Relaxed surfaces of NiTeSe (P3m1)

Miller indices refer to the conventional cell with roughly a = 3.7 Å, c = 5.2 Å. A slab's termination, or an adsorbate's site, needn't be the most stable one. Unless it was free, the lattice is the bulk crystal's, which may come from another functional.

A (0001) slab (2 Ni, 2 Se and 2 Te atoms), relaxed in RPBE with the first 2 atoms held:
6
Lattice="3.7045 0 0 -1.8522 3.2082 0 0 0 21.9175" pbc="T T F"
Te 0 2.139 9.702
Se 1.852 1.069 12.215
Se 1.852 1.069 7.123
Ni 0 0 8.315
Ni 0 0 13.417
Te 0 2.139 14.868

A (0001) slab (2 Ni, 2 Se and 2 Te atoms), relaxed in RPBE with the first 3 atoms held:
6
Lattice="3.7045 0 0 -1.8522 3.2082 0 0 0 21.9175" pbc="T T F"
Se 1.852 1.069 5.873
Ni 0 0 7.065
Te 0 2.139 8.452
Se 1.852 1.069 11.213
Ni 0 0 12.396
Te 0 2.139 13.842

A (0001) slab with OH added as an adsorbate (1 H, 6 Ni, 1 O, 6 Se and 6 Te atoms), relaxed in RPBE with the first 9 atoms held:
20
Lattice="0 6.4163 0 -5.5567 3.2082 0 0 0 21.9175" pbc="T T F"
Se -1.852 1.069 5.873
Se -3.704 4.278 5.873
Se 0 4.278 5.873
Ni 0 0 7.065
Ni -1.852 3.208 7.065
Ni -3.704 6.416 7.065
Te -3.704 2.139 8.452
Te 0 2.139 8.452
Te -1.852 5.347 8.452
Se -3.525 4.407 11.255
Se -1.765 1.122 11.438
Se -5.497 7.579 11.415
Ni -5.392 3.326 12.413
Ni -1.815 3.288 12.582
Ni -3.647 6.452 12.562
Te -3.709 2.179 13.945
Te -5.535 5.365 13.951
Te -1.853 5.381 14.094
O -2.908 4.62 15.767
H -3.021 5.362 16.39

A (0001) slab with OH added as an adsorbate (1 H, 6 Ni, 1 O, 6 Se and 6 Te atoms), relaxed in RPBE with the first 9 atoms held:
20
Lattice="0 6.4163 0 -5.5567 3.2082 0 0 0 21.9175" pbc="T T F"
Se -1.852 1.069 5.873
Se -3.704 4.278 5.873
Se 0 4.278 5.873
Ni 0 0 7.065
Ni -1.852 3.208 7.065
Ni -3.704 6.416 7.065
Te -3.704 2.139 8.452
Te 0 2.139 8.452
Te -1.852 5.347 8.452
Se -1.848 1.067 11.185
Se -3.702 4.315 11.396
Se -0.031 4.257 11.396
Ni -0.048 0.028 12.477
Ni -1.893 3.176 12.49
Ni -3.697 6.468 12.49
Te -3.78 2.182 13.915
Te -0.064 2.134 13.952
Te -1.88 5.405 13.952
O -1.594 0.92 15.463
H -1.089 0.629 16.245

A (0001) slab with OH added as an adsorbate (1 H, 6 Ni, 1 O, 6 Se and 6 Te atoms), relaxed in RPBE with the first 9 atoms held:
20
Lattice="0 6.4163 0 -5.5567 3.2082 0 0 0 21.9175" pbc="T T F"
Se -1.852 1.069 5.873
Se -3.704 4.278 5.873
Se 0 4.278 5.873
Ni 0 0 7.065
Ni -1.852 3.208 7.065
Ni -3.704 6.416 7.065
Te -3.704 2.139 8.452
Te 0 2.139 8.452
Te -1.852 5.347 8.452
Se -1.852 1.069 11.185
Se -3.704 4.278 11.394
Se 0 4.278 11.394
Ni -0.034 0.019 12.482
Ni -1.852 3.169 12.482
Ni -3.671 6.436 12.482
Te -3.704 2.139 13.937
Te 0 2.139 13.937
Te -1.852 5.347 13.937
O -1.852 1.069 15.372
H -1.852 1.069 16.348

A (0001) slab (3 Ni, 3 Se and 3 Te atoms), relaxed in r2SCAN+rVV10 with the first 3 atoms held:
9
Lattice="3.7045 0 0 -1.8522 3.2082 0 0 0 26.9491" pbc="T T F"
Se 1.852 1.069 12.215
Ni 0 0 13.375
Te 0 2.139 14.734
Se 1.852 1.069 7.187
Ni 0 0 8.346
Te 0 2.139 9.667
Se 1.852 1.069 17.229
Ni 0 0 18.399
Te 0 2.139 19.79
